Relaxed point defects in Li2ZnSnS4 (Pmn21)

Each is one defect in a periodic cell, named by the atoms that it adds and removes. Nearby atoms may have rearranged, and its site needn't be the most stable one. Unless it was free, the lattice is the bulk crystal's, which may come from another functional.

One S vacancy (Li16S31Sn8Zn8, charge +2), loosely relaxed in r2SCAN+rVV10:
63
Lattice="7.6478 6.8975 -6.3664 7.6478 -6.8975 -6.3664 -7.6478 6.8975 -6.3664" pbc="T T T"
Li 5.747 5.748 -15.911
Sn 3.832 9.265 -15.917
S 5.762 8.045 -15.168
S 3.809 4.579 -15.083
S 7.673 4.586 -15.127
Zn 4.356 4.259 -12.921
Li 1.923 1.076 -12.83
Li 5.74 8.028 -12.777
Li 1.934 8.386 -12.814
Li 13.379 1.024 -12.662
Li 5.745 1.143 -12.736
Li 9.579 1.156 -12.724
Sn 7.718 4.563 -12.73
S 3.769 2.327 -11.976
S 11.519 2.389 -11.968
S 0.054 2.269 -11.861
S 7.664 2.329 -11.893
S 5.739 5.74 -11.948
S -0.017 9.201 -11.866
S 3.891 9.26 -11.932
Li 1.939 -1.132 -9.563
Li 5.718 -1.099 -9.63
Li 9.595 -1.078 -9.58
Sn 3.844 2.363 -9.557
Zn 7.649 2.384 -9.561
Zn -0.026 2.358 -9.479
Li -1.925 5.767 -9.484
Li 5.785 5.807 -9.51
Zn -0.02 9.306 -9.537
Sn 3.839 9.284 -9.535
Li 1.946 5.795 -9.052
S 7.639 -2.361 -8.833
S 1.881 1.177 -8.843
S 5.789 1.161 -8.82
S 9.527 1.174 -8.787
S -0.009 4.556 -8.808
S 7.659 4.553 -8.772
S -1.879 8.089 -8.79
S 1.871 8.122 -8.789
S 3.863 -2.272 -8.661
S -3.822 4.587 -8.691
S 3.895 4.594 -8.722
S 5.804 8.135 -8.717
Sn 6.95 -2.76 -6.633
Li 1.915 1.168 -6.439
Li 5.757 1.177 -6.435
Zn -3.832 4.546 -6.361
Sn -0.029 4.543 -6.393
Zn 3.828 4.508 -6.379
Sn 7.641 4.539 -6.372
Zn 3.683 -2.313 -6.332
S 5.655 -1.136 -5.577
S -0.001 2.289 -5.59
S 3.828 2.32 -5.644
S -5.705 5.725 -5.599
S 1.944 5.714 -5.636
S 5.681 5.682 -5.568
S -1.959 5.751 -5.635
S 1.933 -1.083 -5.549
Zn 0.023 2.316 -3.292
Sn 3.822 2.329 -3.254
Li 1.922 -1.15 -3.135
S 1.87 1.168 -2.466

One S vacancy (Li16S31Sn8Zn8, charge -2), relaxed in r2SCAN+rVV10:
63
Lattice="7.6478 6.8975 -6.3664 7.6478 -6.8975 -6.3664 -7.6478 6.8975 -6.3664" pbc="T T T"
Li 5.72 5.766 -15.892
S 7.65 4.573 -15.133
S 3.804 4.688 -15.058
S 5.761 8.096 -15.101
Li 1.891 1.135 -12.764
Li 13.407 1.135 -12.764
Zn 3.823 4.574 -12.762
Li 5.767 1.065 -12.726
Li 9.531 1.065 -12.723
Sn 7.649 4.551 -12.716
Li 1.926 8.045 -12.722
Sn 0.002 11.459 -12.73
Li 5.755 8.086 -12.634
S 3.829 2.353 -12.008
S 11.469 2.353 -12.007
S 3.803 9.241 -11.965
S 0.001 2.342 -11.869
S 7.648 2.312 -11.869
S 1.934 5.723 -11.903
S 5.695 5.736 -11.938
S 0.002 9.219 -11.886
Li 5.745 -1.151 -9.664
Li 9.554 -1.149 -9.663
Zn 0.001 2.086 -9.611
Sn 3.861 2.366 -9.583
Sn 11.439 2.366 -9.582
Li 1.931 -1.131 -9.524
Zn 7.649 2.341 -9.541
Li -1.858 5.77 -9.498
Li 1.865 5.773 -9.497
Li 5.754 5.793 -9.507
Sn -3.817 9.192 -9.453
Sn 3.824 9.193 -9.456
Zn 0.003 9.271 -9.548
S 7.65 -2.299 -8.798
S 5.794 1.142 -8.797
S 9.504 1.145 -8.796
S 7.65 4.521 -8.773
S 5.948 8.059 -8.768
S 3.847 -2.212 -8.692
S 1.889 1.202 -8.734
S -3.779 4.607 -8.706
S 3.785 4.607 -8.706
S -1.708 7.982 -8.739
S 1.719 7.988 -8.74
Sn 0.002 4.537 -6.945
Zn 3.827 -2.324 -6.395
Sn 7.65 -2.318 -6.416
Li 5.726 1.148 -6.356
Li 1.896 1.189 -6.265
Zn -3.758 4.524 -6.323
Zn 3.762 4.523 -6.323
S -1.875 5.676 -5.675
S 1.878 5.676 -5.675
S 1.956 -1.161 -5.572
S 3.849 2.343 -5.598
S 0.001 2.406 -5.611
S -5.686 5.738 -5.591
S 5.69 5.738 -5.592
S 5.717 -1.174 -5.538
Zn 0.002 2.427 -3.326
Li 1.9 -1.105 -3.139
S 1.702 1.161 -2.402

One S vacancy (Li16S31Sn8Zn8, charge +1, atomic moments summing to 0.7 μB), relaxed in r2SCAN+rVV10:
63
Lattice="7.6478 6.8975 -6.3664 7.6478 -6.8975 -6.3664 -7.6478 6.8975 -6.3664" pbc="T T T"
Li 5.763 5.766 -15.924
Sn 3.838 9.269 -15.91
S 5.769 8.053 -15.158
S 3.846 4.573 -15.098
S 7.681 4.585 -15.13
Zn 4.306 4.224 -12.924
Li 1.894 1.098 -12.824
Li 5.728 8.032 -12.767
Li 1.916 8.325 -12.791
Li 5.773 1.117 -12.735
Li 9.587 1.176 -12.73
Sn 7.685 4.566 -12.732
Li 13.471 1.073 -12.602
S 3.806 2.273 -11.979
S 5.688 5.722 -11.963
S 7.666 2.333 -11.883
S 11.499 2.423 -11.95
S -0.03 9.206 -11.869
S 3.87 9.255 -11.915
S 0.147 2.311 -11.847
Li 1.944 -1.108 -9.565
Li 5.794 -1.145 -9.61
Li 9.612 -1.09 -9.61
Sn 3.85 2.336 -9.563
Zn -0.015 2.361 -9.561
Zn 7.655 2.373 -9.542
Li -1.92 5.763 -9.549
Li 5.788 5.804 -9.525
Zn -0.015 9.299 -9.54
Sn 3.858 9.303 -9.511
Li 1.931 5.781 -8.997
S 7.737 -2.31 -8.856
S 1.89 1.182 -8.807
S 5.799 1.15 -8.817
S 9.535 1.167 -8.779
S -0.022 4.547 -8.795
S 7.661 4.55 -8.765
S -1.866 8.085 -8.781
S 1.886 8.128 -8.793
S -3.819 4.594 -8.679
S 3.902 4.581 -8.742
S 5.826 8.13 -8.742
S 3.85 -2.254 -8.638
Sn 6.568 -2.987 -6.828
Li 5.745 1.117 -6.418
Li 1.919 1.186 -6.419
Zn -3.829 4.54 -6.354
Sn -0.036 4.526 -6.392
Zn 3.83 4.517 -6.396
Sn 7.64 4.545 -6.364
Zn 3.697 -2.198 -6.238
S 1.946 5.726 -5.68
S 5.655 -1.105 -5.565
S -0.005 2.28 -5.587
S 3.837 2.336 -5.646
S -5.703 5.723 -5.603
S -1.959 5.739 -5.619
S 5.679 5.7 -5.586
S 1.863 -1.057 -5.525
Sn 3.834 2.323 -3.252
Zn 0.055 2.421 -3.286
Li 1.922 -1.14 -3.118
S 1.88 1.178 -2.476

One Sn vacancy (Li16S32Sn7Zn8, charge -4), relaxed in r2SCAN+rVV10:
63
Lattice="7.6478 6.8975 -6.3664 7.6478 -6.8975 -6.3664 -7.6478 6.8975 -6.3664" pbc="T T T"
Li 5.676 5.742 -15.971
S 7.645 4.578 -15.166
S 3.815 4.559 -15.082
S 5.747 8.007 -15.122
Li 2.017 1.05 -12.754
Li 13.278 1.048 -12.754
Zn 3.818 4.585 -12.755
Li 1.909 8.083 -12.768
Li 5.694 1.088 -12.719
Li 9.607 1.092 -12.72
Sn 7.646 4.577 -12.75
Li 5.903 8.202 -12.622
Sn -0.001 4.463 -12.225
S 0 2.011 -12.008
S 3.812 2.417 -11.961
S 11.486 2.42 -11.962
S 2.054 5.848 -12.009
S 5.706 5.77 -11.998
S 3.814 9.234 -11.98
S 7.65 2.338 -11.926
S 0 9.211 -11.907
Zn -0.001 2.191 -9.673
Li 5.859 -1.255 -9.588
Li 9.43 -1.255 -9.588
Li 1.965 -1.155 -9.603
Sn 3.818 2.328 -9.559
Sn 11.476 2.329 -9.558
Zn 7.648 2.368 -9.584
S -0.003 4.456 -9.599
Li -1.948 5.737 -9.57
Li 1.942 5.736 -9.569
Li 5.692 5.745 -9.566
Sn 3.834 9.225 -9.585
Zn -0.001 9.271 -9.569
S 1.9 1.11 -8.755
S 5.793 1.182 -8.79
S 9.502 1.181 -8.789
S 7.646 4.566 -8.816
S 5.73 8.022 -8.774
S -1.859 8.081 -8.794
S 1.857 8.081 -8.794
S 3.828 -2.339 -8.716
S -3.825 4.545 -8.669
S 3.821 4.544 -8.669
S 7.645 -2.427 -8.402
Zn 3.827 -2.31 -6.389
Li 5.738 1.187 -6.402
Sn 7.648 4.563 -6.394
Li 1.744 1.305 -6.255
Zn -3.598 4.584 -6.284
Zn 3.597 4.584 -6.285
S 1.939 -1.126 -5.633
S 5.592 -1.048 -5.644
S 3.832 2.338 -5.614
S -5.683 5.659 -5.629
S 5.683 5.658 -5.63
S 0 2.507 -5.46
S -2.072 5.909 -5.486
S 2.077 5.914 -5.484
Zn -0.002 2.461 -3.262
Li 1.952 -1.152 -3.201
Sn 3.811 2.327 -3.218
S 1.915 1.123 -2.408

One interstitial S atom (Li16S33Sn8Zn8, charge -2), loosely relaxed in r2SCAN+rVV10:
65
Lattice="7.6478 6.8975 -6.3664 7.6478 -6.8975 -6.3664 -7.6478 6.8975 -6.3664" pbc="T T T"
Li 5.819 5.772 -15.992
S 7.724 4.572 -15.151
S 3.822 4.758 -15.186
S 5.784 8.081 -15.181
Zn 3.822 4.957 -12.851
Li 1.84 8.16 -12.774
Li 5.806 8.16 -12.775
Li 9.49 1.086 -12.737
Li 13.451 1.084 -12.736
Sn 0.022 4.528 -12.747
Sn 7.622 4.529 -12.748
Li 2.215 1.096 -12.533
Li 5.429 1.097 -12.534
S 3.822 2.886 -12.086
S 11.471 2.226 -11.964
S 1.852 5.918 -12.016
S 5.793 5.918 -12.015
S 0.094 2.267 -11.929
S 7.551 2.268 -11.931
S 3.823 9.209 -11.941
S -0.096 9.101 -11.836
S 3.822 0.086 -10.902
Sn 3.82 2.182 -9.695
Li 9.473 -1.125 -9.625
Li 2.051 -0.96 -9.617
Li 5.593 -0.959 -9.614
Sn 11.471 2.347 -9.566
Zn 0.027 2.368 -9.602
Zn 7.617 2.367 -9.603
Li 1.988 5.705 -9.606
Li 5.655 5.704 -9.605
Li -1.92 5.796 -9.463
Sn 3.822 9.2 -9.525
Sn -3.824 9.339 -9.471
Zn -0.009 9.269 -9.515
S 0.034 4.564 -8.901
S 7.608 4.561 -8.899
S 7.568 -2.325 -8.784
S 9.508 1.184 -8.814
S 1.859 8.01 -8.788
S 5.785 8.01 -8.789
S 3.821 4.48 -8.74
S -3.826 4.566 -8.674
S -1.902 8.124 -8.674
S 3.822 -2.403 -8.625
S 1.768 1.296 -8.572
S 5.874 1.299 -8.573
Sn 0.139 4.379 -6.498
Sn 7.512 4.381 -6.495
Zn 3.822 4.47 -6.441
Zn 3.822 -2.481 -6.326
Zn -3.824 4.544 -6.296
Li 1.971 1.031 -6.245
Li 5.675 1.031 -6.245
S -5.896 5.538 -5.701
S -1.753 5.538 -5.701
S 1.987 5.674 -5.657
S 5.66 5.671 -5.658
S 1.964 -1.287 -5.527
S 5.679 -1.287 -5.529
S 0.094 2.203 -5.469
S 3.823 2.33 -5.507
Li 1.914 -1.103 -3.094
Zn 0.006 2.371 -3.148
S 1.901 1.227 -2.309

One interstitial S atom (Li16S33Sn8Zn8, charge -1, atomic moments summing to 0.7 μB), relaxed in r2SCAN+rVV10:
65
Lattice="7.6478 6.8975 -6.3664 7.6478 -6.8975 -6.3664 -7.6478 6.8975 -6.3664" pbc="T T T"
Li 5.791 5.779 -15.966
S 7.686 4.556 -15.152
S 3.822 4.723 -15.161
S 5.78 8.075 -15.161
Zn 3.823 4.906 -12.824
Li 1.846 8.15 -12.761
Li 5.801 8.149 -12.761
Li 9.502 1.125 -12.74
Li 13.438 1.126 -12.74
Sn 0.021 4.542 -12.745
Sn 7.624 4.541 -12.746
Li 2.143 1.145 -12.636
Li 5.501 1.141 -12.632
S 3.822 2.806 -12.076
S 1.869 5.898 -12.002
S 5.777 5.898 -12.002
S 0.074 2.29 -11.913
S 7.569 2.29 -11.912
S 11.47 2.251 -11.947
S -0.084 9.157 -11.857
S 3.823 9.211 -11.937
S 3.819 -0.025 -10.888
Sn 3.815 2.218 -9.689
Li 9.499 -1.12 -9.6
Zn -0.002 2.376 -9.581
Zn 7.644 2.375 -9.58
Li 1.968 5.706 -9.591
Li 5.675 5.706 -9.59
Li 2.01 -1.105 -9.528
Li 5.633 -1.111 -9.534
Sn 11.469 2.332 -9.549
Li -1.918 5.786 -9.493
Sn 3.822 9.173 -9.522
Sn -3.825 9.325 -9.509
Zn -0.012 9.255 -9.524
S 7.605 -2.342 -8.785
S 9.509 1.177 -8.795
S 0.022 4.561 -8.846
S 7.623 4.56 -8.843
S 1.849 8.001 -8.792
S 5.796 8.002 -8.791
S 1.783 1.232 -8.676
S 5.852 1.23 -8.687
S 3.822 4.49 -8.733
S -3.826 4.566 -8.689
S -1.903 8.105 -8.715
S 3.822 -2.441 -8.595
Sn 0.14 4.454 -6.445
Zn 3.824 4.491 -6.429
Sn 7.511 4.456 -6.442
Zn 3.823 -2.455 -6.288
Li 1.958 1.065 -6.305
Li 5.689 1.065 -6.312
Zn -3.82 4.504 -6.344
S -5.828 5.607 -5.673
S -1.812 5.603 -5.674
S 1.956 -1.242 -5.551
S 5.689 -1.24 -5.552
S 2.006 5.719 -5.635
S 5.643 5.72 -5.635
S 0.083 2.257 -5.49
S 3.825 2.342 -5.547
Zn 0.009 2.357 -3.158
Li 1.914 -1.112 -3.126
S 1.9 1.207 -2.35

One interstitial Sn atom (Li16S32Sn9Zn8, charge +4), loosely relaxed in r2SCAN+rVV10:
65
Lattice="7.6478 6.8975 -6.3664 7.6478 -6.8975 -6.3664 -7.6478 6.8975 -6.3664" pbc="T T T"
Li 5.694 5.872 -15.897
S 5.795 8.171 -15.183
S 3.868 4.528 -15.064
S 7.649 4.841 -15.046
Li 1.921 8.111 -12.882
Li 1.922 1.084 -12.777
Li 13.378 1.086 -12.776
Zn 4.209 4.352 -12.818
Li 5.754 8.085 -12.801
Li 5.776 1.136 -12.656
Li 9.525 1.137 -12.655
Sn 7.65 4.665 -12.641
S 0.003 2.26 -11.973
S 3.796 2.315 -11.994
S 11.505 2.317 -11.995
S 3.814 9.197 -12.006
S 7.65 2.389 -11.922
S 5.674 5.822 -11.93
S 1.793 5.811 -11.846
S 0.009 9.203 -11.766
Sn 0 6.893 -10.471
Zn 0.002 2.381 -9.675
Li 5.684 -1.207 -9.635
Li 9.613 -1.207 -9.634
Sn 3.878 2.308 -9.579
Zn 7.65 2.267 -9.582
Sn 11.421 2.307 -9.579
Sn 3.876 9.217 -9.64
Li 1.956 -1.025 -9.531
Li 5.822 5.771 -9.549
Zn 0.007 9.679 -9.435
Li -2.198 5.57 -9.211
Li 2.2 5.571 -9.22
S 7.649 -2.34 -8.871
S 5.794 1.045 -8.864
S 9.506 1.045 -8.862
S 0.002 4.679 -8.861
S 1.856 1.274 -8.817
S 7.648 4.454 -8.788
S -1.742 8.071 -8.844
S 1.749 8.07 -8.842
S 5.782 8.051 -8.805
S 3.782 -2.37 -8.698
S -4.069 4.494 -8.662
S 4.07 4.496 -8.662
Sn 7.649 -2.472 -6.516
Li 5.74 1.217 -6.518
Zn 3.445 -2.541 -6.45
Li 1.906 1.188 -6.435
Zn -3.874 4.488 -6.357
Zn 3.878 4.49 -6.357
Sn 7.649 4.632 -6.423
Sn 0.002 4.584 -6.338
S -1.993 5.726 -5.686
S 1.997 5.726 -5.684
S 1.977 -1.074 -5.563
S 0.006 2.329 -5.587
S 3.846 2.3 -5.639
S -5.703 5.703 -5.56
S 5.707 5.706 -5.559
S 5.853 -1.086 -5.481
Zn 0.003 2.347 -3.254
Sn 3.777 2.32 -3.273
Li 1.828 -1.128 -3.182
S 1.872 1.153 -2.439

S in place of one Li atom (Li15S33Sn8Zn8, charge +1), loosely relaxed in r2SCAN+rVV10:
64
Lattice="7.6478 6.8975 -6.3664 7.6478 -6.8975 -6.3664 -7.6478 6.8975 -6.3664" pbc="T T T"
Li 5.722 5.695 -15.94
S 7.626 4.51 -15.185
S 5.786 8.005 -15.179
S 3.779 4.545 -15.132
Zn 3.816 4.795 -12.862
Li 5.588 1.102 -12.783
Li 13.544 1.08 -12.758
Sn 7.631 4.48 -12.795
Li 5.788 8.013 -12.761
Li 1.913 8.133 -12.804
Li 9.557 1.203 -12.727
S 1.945 1.709 -12.332
S 11.604 2.282 -12.002
S 5.728 5.726 -11.974
S 1.942 5.866 -12.005
S 3.874 9.143 -11.98
S 7.519 2.249 -11.923
S -0.041 9.093 -11.899
S 3.698 2.629 -11.773
S 0.169 2.557 -11.707
Li 1.9 -1.218 -9.611
Li 5.699 -1.173 -9.598
Li 9.558 -1.125 -9.584
Zn 7.66 2.344 -9.594
Sn 11.504 2.331 -9.598
Li -1.919 5.76 -9.55
Li 1.918 5.791 -9.564
Zn -0.016 9.215 -9.574
Sn 3.823 9.219 -9.581
Li 5.754 5.765 -9.547
Zn 0.019 2.366 -9.221
Sn 3.832 2.372 -9.25
S 7.651 -2.365 -8.854
S 5.8 1.119 -8.776
S 9.539 1.164 -8.839
S 7.614 4.496 -8.802
S 0.017 4.597 -8.766
S -1.922 8.057 -8.802
S 1.871 8.063 -8.774
S 5.793 8.065 -8.79
S 3.82 -2.335 -8.739
S 1.886 1.095 -8.721
S -3.788 4.542 -8.729
S 3.819 4.658 -8.642
Sn 7.642 -2.118 -6.495
Zn 3.802 -2.444 -6.43
Li 5.69 1.11 -6.35
Zn -3.822 4.417 -6.398
Sn 7.647 4.429 -6.393
Sn -0.008 4.637 -6.358
Zn 3.829 4.64 -6.297
Li 1.911 1.089 -6.236
S 3.829 2.413 -5.666
S 1.942 -1.289 -5.63
S 5.64 -1.192 -5.608
S -0.007 2.376 -5.593
S -5.692 5.51 -5.618
S -2.016 5.732 -5.62
S 5.767 5.727 -5.597
S 1.937 5.815 -5.592
Zn 0.002 2.31 -3.266
Sn 3.766 2.287 -3.262
Li 1.915 -1.29 -3.219
S 1.834 1.026 -2.71

S in place of one Li atom (Li15S33Sn8Zn8, charge +3), loosely relaxed in r2SCAN+rVV10:
64
Lattice="7.6478 6.8975 -6.3664 7.6478 -6.8975 -6.3664 -7.6478 6.8975 -6.3664" pbc="T T T"
Li 5.715 5.766 -15.843
S 7.646 4.588 -15.152
S 5.764 8.07 -15.144
S 3.776 4.592 -15.018
S 1.855 0.974 -12.877
Li 13.192 1.035 -12.827
Li 9.574 1.141 -12.775
Li 1.886 7.986 -12.751
Li 5.908 1.063 -12.748
Zn 3.848 4.575 -12.687
Sn 7.658 4.587 -12.743
Li 5.695 8.073 -12.719
S 11.468 2.404 -11.977
S 5.706 5.78 -11.991
S 3.735 9.295 -11.97
S -0.251 2.263 -11.903
S 4.123 2.399 -11.928
S 7.706 2.354 -11.881
S 1.934 5.665 -11.926
S 0.047 9.29 -11.86
Li 9.557 -1.11 -9.568
Zn 7.656 2.322 -9.562
Sn 11.466 2.341 -9.577
Li -1.881 5.731 -9.58
Li 5.632 5.755 -9.616
Sn 3.749 9.285 -9.555
Li 1.914 -1.107 -9.529
Li 5.749 -1.134 -9.506
Zn -0.007 2.337 -9.51
Sn 3.889 2.354 -9.506
Li 1.91 5.728 -9.514
Sn -3.681 9.306 -9.5
Zn 0.019 9.308 -9.507
S 1.892 1.167 -8.871
S 7.555 4.552 -8.864
S 7.681 -2.368 -8.786
S 9.528 1.171 -8.784
S 0.001 4.517 -8.77
S -1.828 8.022 -8.775
S 1.84 8.05 -8.811
S 5.682 8.032 -8.821
S 3.813 -2.277 -8.722
S 5.808 1.154 -8.725
S -3.808 4.601 -8.738
S 3.813 4.565 -8.634
Zn -3.462 4.408 -6.511
Sn 7.383 4.497 -6.51
Zn 3.796 -2.313 -6.383
Sn 7.627 -2.327 -6.393
Li 1.898 1.103 -6.443
Sn 0.072 4.51 -6.367
Li 5.773 1.141 -6.299
Zn 3.757 4.479 -6.307
S -5.778 5.915 -5.869
S 5.695 -1.171 -5.605
S 1.95 -1.122 -5.581
S -1.875 5.709 -5.562
S 1.964 5.746 -5.591
S 0.026 2.265 -5.494
S 3.778 2.287 -5.504
S 5.613 5.724 -5.54
Li 1.886 -1.292 -3.208
Zn -0.276 2.441 -3.231
S 1.825 1.061 -2.26

S in place of one Li atom (Li15S33Sn8Zn8, charge -1), relaxed in r2SCAN+rVV10:
64
Lattice="7.6478 6.8975 -6.3664 7.6478 -6.8975 -6.3664 -7.6478 6.8975 -6.3664" pbc="T T T"
Li 5.745 5.801 -15.982
S 5.761 8.103 -15.181
S 3.853 4.644 -15.11
S 7.67 4.614 -15.134
Li 5.615 1.161 -12.806
Li 9.557 1.153 -12.777
Zn 3.755 4.489 -12.77
Li 5.864 7.988 -12.777
Li 1.927 8.116 -12.761
Li 13.4 1.204 -12.698
Sn 7.603 4.515 -12.734
S 3.666 2.312 -12.046
S 7.596 2.253 -11.958
S 0.02 2.407 -11.953
S 5.649 5.713 -12.02
S 1.932 5.809 -12.035
S 3.957 9.107 -11.955
S 11.444 2.369 -11.918
S 0.069 9.387 -11.932
S 2.636 -1.387 -11.252
Sn 3.756 2.347 -9.676
Zn -0.029 2.412 -9.656
Li 5.73 -1.12 -9.622
Li 9.575 -1.131 -9.575
Zn 7.572 2.312 -9.623
Li 1.867 5.786 -9.635
Li 5.652 5.781 -9.631
Zn 0.02 9.352 -9.59
Sn 11.428 2.378 -9.519
Li -1.994 5.805 -9.498
Sn 3.887 9.212 -9.548
Li 2.046 -1.089 -9.025
S 7.517 4.513 -8.933
S -1.855 8.146 -8.859
S 7.644 -2.279 -8.8
S 5.699 1.161 -8.829
S 9.472 1.175 -8.806
S -0.041 4.591 -8.838
S 3.76 4.595 -8.799
S 5.84 8.039 -8.773
S 1.874 8.094 -8.834
S 1.812 1.275 -8.73
S 3.991 -2.398 -8.58
S -3.915 4.599 -8.597
Zn 3.722 4.509 -6.486
Sn 7.404 4.656 -6.529
Sn 7.607 -2.282 -6.387
Li 5.818 1.221 -6.402
Sn 0.074 4.545 -6.442
Zn 3.857 -2.341 -6.257
Li 1.929 1.158 -6.328
Zn -3.598 4.406 -6.299
S -6.357 6.436 -6.099
S 3.866 2.356 -5.681
S -1.808 5.746 -5.657
S 5.463 5.764 -5.663
S 1.912 -1.182 -5.597
S 5.681 -1.058 -5.568
S 1.968 5.752 -5.641
S 0.042 2.338 -5.52
Sn 3.822 2.419 -3.271
Zn 0.054 2.413 -3.167
Li 1.827 -1.069 -3.112
S 1.93 1.26 -2.457

S in place of one Li atom (Li15S33Sn8Zn8, charge -3), relaxed in r2SCAN+rVV10:
64
Lattice="7.6478 6.8975 -6.3664 7.6478 -6.8975 -6.3664 -7.6478 6.8975 -6.3664" pbc="T T T"
Li 5.605 5.687 -15.813
S 7.621 4.559 -15.178
S 5.769 8.077 -15.217
S 3.782 4.538 -14.841
Li 9.567 1.104 -12.755
Sn 7.607 4.535 -12.777
Li 1.84 8.1 -12.785
Li 5.781 8.087 -12.801
Li 5.615 1.088 -12.743
Li 13.515 1.137 -12.706
Zn 3.711 4.704 -12.591
S 3.353 1.125 -12.158
S 0.14 2.336 -11.973
S 7.667 2.288 -11.961
S 11.505 2.302 -12.01
S 5.761 5.847 -11.967
S 1.778 5.861 -11.962
S 3.818 9.198 -11.995
S -0.104 9.12 -11.873
S 4.195 2.8 -11.382
Li 5.678 -1.187 -9.658
Li 1.898 -1.138 -9.677
Zn 0.019 2.352 -9.677
Zn 7.602 2.283 -9.629
Sn 11.466 2.351 -9.6
Li 1.792 5.84 -9.569
Li 5.776 5.85 -9.568
Sn 3.794 9.228 -9.58
Li -1.91 5.778 -9.509
Zn -0.131 9.235 -9.525
Li 9.609 -1.211 -9.438
S 5.895 0.999 -8.85
S 1.753 1.08 -8.897
Sn 3.83 2.475 -8.896
S 7.596 -2.348 -8.822
S 9.529 1.166 -8.833
S -0.004 4.506 -8.792
S 7.545 4.453 -8.814
S -3.869 4.58 -8.75
S 1.821 8.121 -8.787
S 5.755 8.122 -8.766
S 3.777 -2.32 -8.742
S 3.782 4.988 -8.745
S -1.864 8.009 -8.728
Li 5.738 1.05 -6.483
Li 1.855 1.087 -6.509
Zn 3.792 4.744 -6.458
Zn 3.776 -2.397 -6.406
Sn 7.575 -2.362 -6.415
S 3.811 2.423 -6.38
Sn 7.557 4.439 -6.399
Zn -3.887 4.521 -6.396
Sn 0.005 4.486 -6.383
S -5.809 5.584 -5.676
S -1.953 5.657 -5.681
S 1.925 -1.208 -5.616
S 5.614 -1.204 -5.593
S 0.038 2.266 -5.517
S 1.89 5.737 -5.521
S 5.698 5.729 -5.534
Sn 3.714 2.301 -3.371
Li 1.801 -1.136 -3.158
Zn 0.068 2.313 -3.157
S 1.754 1.065 -2.368

S in place of one Li atom (Li15S33Sn8Zn8, charge +2, atomic moments summing to 0.7 μB), loosely relaxed in r2SCAN+rVV10:
64
Lattice="7.6478 6.8975 -6.3664 7.6478 -6.8975 -6.3664 -7.6478 6.8975 -6.3664" pbc="T T T"
Li 5.738 5.712 -15.94
S 7.626 4.519 -15.165
S 5.771 8.006 -15.175
S 3.784 4.576 -15.145
Zn 3.822 4.782 -12.875
Li 5.653 1.084 -12.794
Li 13.469 1.063 -12.77
Sn 7.638 4.498 -12.773
Li 1.912 8.128 -12.79
Li 9.555 1.201 -12.718
Li 5.757 8.015 -12.747
S 1.926 1.605 -12.447
S 11.583 2.304 -11.987
S 5.708 5.71 -11.962
S 1.958 5.838 -11.992
S 3.849 9.187 -11.969
S 7.535 2.269 -11.909
S 3.677 2.538 -11.853
S -0.03 9.125 -11.89
S 0.172 2.479 -11.781
Li 5.695 -1.17 -9.595
Li 9.561 -1.099 -9.607
Sn 11.487 2.341 -9.585
Zn 7.665 2.363 -9.586
Li 1.906 5.792 -9.555
Zn 0.005 9.229 -9.559
Sn 3.814 9.231 -9.566
Li 1.906 -1.237 -9.55
Li -1.905 5.748 -9.544
Li 5.744 5.762 -9.546
Sn 3.812 2.355 -9.273
Zn 0.005 2.341 -9.216
S 7.66 -2.343 -8.86
S 1.874 1.074 -8.751
S 5.787 1.13 -8.804
S 9.53 1.172 -8.823
S 7.619 4.52 -8.792
S 0.02 4.565 -8.779
S -1.905 8.053 -8.808
S 1.873 8.062 -8.766
S 5.786 8.062 -8.792
S 3.83 -2.328 -8.714
S -3.788 4.561 -8.718
S 3.809 4.632 -8.677
Sn 7.664 -2.117 -6.503
Zn 3.798 -2.423 -6.403
Li 5.708 1.11 -6.364
Zn -3.787 4.453 -6.398
Sn 7.623 4.451 -6.393
Sn 0.005 4.606 -6.367
Li 1.9 1.08 -6.284
Zn 3.82 4.613 -6.325
S 3.815 2.382 -5.668
S 1.941 -1.25 -5.592
S 5.673 -1.205 -5.598
S -0.003 2.345 -5.574
S -5.69 5.532 -5.57
S -1.983 5.731 -5.617
S 5.74 5.72 -5.599
S 1.944 5.794 -5.614
Zn -0.044 2.347 -3.255
Sn 3.84 2.342 -3.276
Li 1.919 -1.266 -3.178
S 1.853 1.108 -2.639

S in place of one Li atom (Li15S33Sn8Zn8, charge -2, atomic moments summing to 0.7 μB), loosely relaxed in r2SCAN+rVV10:
64
Lattice="7.6478 6.8975 -6.3664 7.6478 -6.8975 -6.3664 -7.6478 6.8975 -6.3664" pbc="T T T"
Li 5.676 5.724 -15.852
S 7.639 4.553 -15.185
S 5.771 8.085 -15.229
S 3.786 4.518 -14.981
Li 5.59 1.083 -12.809
Li 9.563 1.108 -12.77
Sn 7.607 4.513 -12.782
Li 1.866 8.093 -12.811
Li 5.754 8.083 -12.826
Li 13.519 1.142 -12.71
Zn 3.72 4.668 -12.661
S 3.344 1.102 -12.159
S 0.165 2.32 -11.964
S 7.633 2.258 -11.979
S 11.504 2.295 -12.032
S 1.82 5.837 -12.017
S 5.728 5.824 -12.022
S 3.818 9.21 -12.002
S -0.068 9.12 -11.908
S 4.192 2.8 -11.399
Li 1.903 -1.085 -9.694
Li 5.669 -1.14 -9.664
Zn 0.015 2.372 -9.664
Zn 7.594 2.293 -9.64
Sn 11.465 2.349 -9.623
Li 1.855 5.8 -9.603
Li 5.726 5.816 -9.598
Sn 3.8 9.24 -9.594
Zn -0.059 9.263 -9.585
Li 9.545 -1.175 -9.464
Li -1.929 5.737 -9.539
Sn 3.832 2.457 -8.919
S 3.775 -2.312 -8.757
S 7.581 -2.347 -8.818
S 1.729 1.113 -8.773
S 9.521 1.177 -8.849
S 0.003 4.542 -8.811
S 7.547 4.479 -8.849
S -3.862 4.574 -8.751
S -1.897 8.044 -8.848
S 1.833 8.093 -8.816
S 5.751 8.099 -8.786
S 5.909 1.03 -8.739
S 3.789 4.927 -8.602
Zn 3.782 -2.408 -6.423
Sn 7.577 -2.383 -6.409
Li 1.865 1.09 -6.38
Li 5.706 1.063 -6.37
Sn 7.566 4.444 -6.432
Zn -3.884 4.527 -6.396
Sn 0 4.504 -6.398
Zn 3.789 4.704 -6.315
S 3.795 2.411 -5.77
S -5.811 5.602 -5.704
S -1.953 5.69 -5.704
S 1.922 -1.236 -5.615
S 5.619 -1.219 -5.594
S -0.008 2.28 -5.545
S 5.724 5.735 -5.536
S 1.87 5.754 -5.513
Sn 3.727 2.293 -3.266
Li 1.832 -1.179 -3.185
Zn 0.001 2.353 -3.212
S 1.784 1.102 -2.509
